Relaxed crystal structures

Fe3Rh (P4/nmm), relaxed in r2SCAN:
{"group": "P4/nmm", "origin": 2, "cell": {"a": 2.907, "c": 11.852}, "sites": [["Rh", "2c", 0.25, 0.25, 0.0775], ["Fe", "2c", 0.25, 0.25, 0.7985], ["Fe", "2c", 0.25, 0.25, 0.323], ["Fe", "2c", 0.25, 0.25, 0.5593]]}

Fe3Ni (P4/nmm), relaxed in r2SCAN:
{"group": "P4/nmm", "origin": 2, "cell": {"a": 2.852, "c": 11.316}, "sites": [["Ni", "2c", 0.25, 0.25, 0.0649], ["Fe", "2c", 0.25, 0.25, 0.8182], ["Fe", "2c", 0.25, 0.25, 0.3107], ["Fe", "2c", 0.25, 0.25, 0.5639]]}

Fe6RuRh (Pmma), relaxed in r2SCAN:
{"group": "Pmma", "cell": {"a": 4.055, "b": 4.054, "c": 12.006}, "sites": [["Rh", "2e", 0.25, 0, 0.075], ["Ru", "2f", 0.25, 0.5, 0.9284], ["Fe", "2e", 0.25, 0, 0.7983], ["Fe", "2f", 0.25, 0.5, 0.2024], ["Fe", "2e", 0.25, 0, 0.3218], ["Fe", "2f", 0.25, 0.5, 0.679], ["Fe", "2e", 0.25, 0, 0.5596], ["Fe", "2f", 0.25, 0.5, 0.4408]]}

Fe6RuPd (P4mm), relaxed in r2SCAN:
{"group": "P4mm", "cell": {"a": 2.843, "c": 12.324}, "sites": [["Ru", "1a", 0, 0, 0], ["Fe", "1b", 0.5, 0.5, 0.1198], ["Fe", "1a", 0, 0, 0.2378], ["Fe", "1b", 0.5, 0.5, 0.3548], ["Fe", "1a", 0, 0, 0.4719], ["Fe", "1b", 0.5, 0.5, 0.5894], ["Fe", "1a", 0, 0, 0.706], ["Pd", "1b", 0.5, 0.5, 0.8391]]}

VFe7RuPd (P4mm), relaxed in r2SCAN:
{"group": "P4mm", "cell": {"a": 2.887, "c": 14.956}, "sites": [["Ru", "1a", 0, 0, 0], ["V", "1b", 0.5, 0.5, 0.0932], ["Fe", "1a", 0, 0, 0.192], ["Fe", "1b", 0.5, 0.5, 0.2845], ["Fe", "1a", 0, 0, 0.3793], ["Fe", "1b", 0.5, 0.5, 0.4741], ["Fe", "1a", 0, 0, 0.5687], ["Fe", "1b", 0.5, 0.5, 0.6636], ["Fe", "1a", 0, 0, 0.7589], ["Pd", "1b", 0.5, 0.5, 0.8651]]}
